Relaxed surfaces of PLi3O4 (I-42m)

Miller indices refer to the conventional cell with roughly a = 4.2 Å, c = 8.5 Å. A slab's termination, or an adsorbate's site, needn't be the most stable one. Unless it was free, the lattice is the bulk crystal's, which may come from another functional.

A (101) slab (9 Li, 12 O and 3 P atoms), relaxed in r2SCAN with the first 8 atoms held:
24
Lattice="4.3211 0 0 -2.1606 4.6301 0 0 0 24.8209" pbc="T T F"
Li 0 1.605 10.852
O 3.053 0.222 11.556
Li 2.161 3.416 11.807
O 1.269 1.805 12.391
P 2.161 0.597 12.763
O -0.892 4.02 13.134
Li 0 2.408 13.718
O 3.053 0.972 13.969
Li 0.008 3.437 7.112
O 3.023 2.26 7.617
Li -0.187 0.848 8.142
O 1.234 3.807 8.456
P 2.144 2.602 8.844
O 1.256 1.38 9.175
O -1.297 2.977 10.038
Li -0.029 4.425 9.984
Li 2.154 4.246 14.831
O 0.962 2.823 15.292
Li 2.156 1.363 15.789
O -0.858 4.301 16.218
P 0.085 3.111 16.566
O -0.704 1.828 16.843
Li 0.022 0.25 17.616
O 0.966 3.502 17.733

A (112) slab (15 Li, 20 O and 5 P atoms), relaxed in r2SCAN with the first 16 atoms held:
40
Lattice="5.1093 0 0 0 6.111 0 0 0 25.9367" pbc="T T F"
O 1.417 0 11.56
O 4.02 1.794 11.928
O 4.02 4.317 11.928
O 1.099 3.055 11.987
Li 4.737 0 12.463
Li 2.182 1.528 12.463
P 4.737 3.055 12.463
Li 2.182 4.583 12.463
O 4.7 3.055 14.009
O 4.381 0 14.436
O 2.193 1.262 14.377
O 2.193 4.849 14.377
P 2.91 0 14.912
Li 0.355 1.528 14.912
Li 2.91 3.055 14.912
Li 0.355 4.583 14.912
O 2.719 1.772 7.104
O 2.719 4.339 7.104
O 4.877 3.055 7.228
Li 3.119 0 7.613
Li 0.938 1.735 7.582
P 3.397 3.055 7.619
Li 0.938 4.376 7.582
O 3.278 3.055 9.182
O 0.771 1.252 9.446
O 0.771 4.859 9.446
O 2.959 0 9.57
P 1.482 0 10.015
Li 4.042 1.534 10.015
Li 1.505 3.055 10.038
Li 4.042 4.577 10.015
O 2.873 0 16.469
O 0.316 1.784 16.82
O 2.5 3.055 16.807
O 0.316 4.327 16.82
Li 1.038 0 17.158
Li 3.601 1.616 17.284
Li 3.601 4.495 17.284
P 1.048 3.055 17.414
O 1.054 3.055 18.894

A (213) slab (21 Li, 28 O and 7 P atoms), relaxed in r2SCAN with the first 22 atoms held:
56
Lattice="5.1093 0 0 1.8272 9.4879 0 0 0 25.8599" pbc="T T F"
O 5.847 5.997 10.836
O 3.245 7.825 10.943
P 1.455 4.64 11.027
Li 4.01 6.116 11.421
Li 6.564 7.592 11.816
O 5.847 9.463 11.762
O 1.099 1.179 12.144
Li 4.01 9.068 12.21
O 4.02 2.413 12.413
O 1.417 4.241 12.521
P 4.737 1.056 12.604
Li 2.182 2.532 12.999
O 4.02 5.879 13.339
Li 4.737 4.008 13.393
O 6.208 7.082 13.722
Li 2.182 5.484 13.787
O 4.02 8.316 13.99
O 4.7 0.657 14.098
P 4.737 6.96 14.182
Li 2.182 8.436 14.576
O 2.193 2.295 14.916
Li 2.91 0.424 14.97
Li 1.307 3.076 6.785
O 2.451 1.511 6.93
O 4.874 2.202 7.28
Li 0.88 0.689 7.382
O 2.933 3.818 7.605
P 3.427 2.357 7.748
O 2.687 7.045 8.624
Li 3.091 5.223 8.709
Li 6.007 6.896 9.091
O 4.844 8.276 9.073
O 0.81 0.023 9.18
O 3.341 1.939 9.262
P 3.364 8.168 9.424
Li 4.061 0.229 9.68
Li 1.482 1.77 9.88
O 0.761 3.565 10.208
Li 4.041 3.16 10.505
O 2.942 4.773 10.635
Li 5.462 1.875 15.279
O 4.356 3.468 15.468
O 4.731 6.548 15.701
O 2.185 4.704 15.755
P 2.871 3.302 15.866
Li 5.461 4.832 15.927
Li 2.974 6.323 16.414
O 4.394 9.298 16.737
Li 5.522 7.84 16.858
O 0.309 0.992 16.957
O 2.281 7.969 17.052
O 2.768 2.811 17.331
Li 3.655 1.135 17.539
P 3.01 9.286 17.456
Li 1.331 2.032 18.287
O 1.435 0.095 18.919
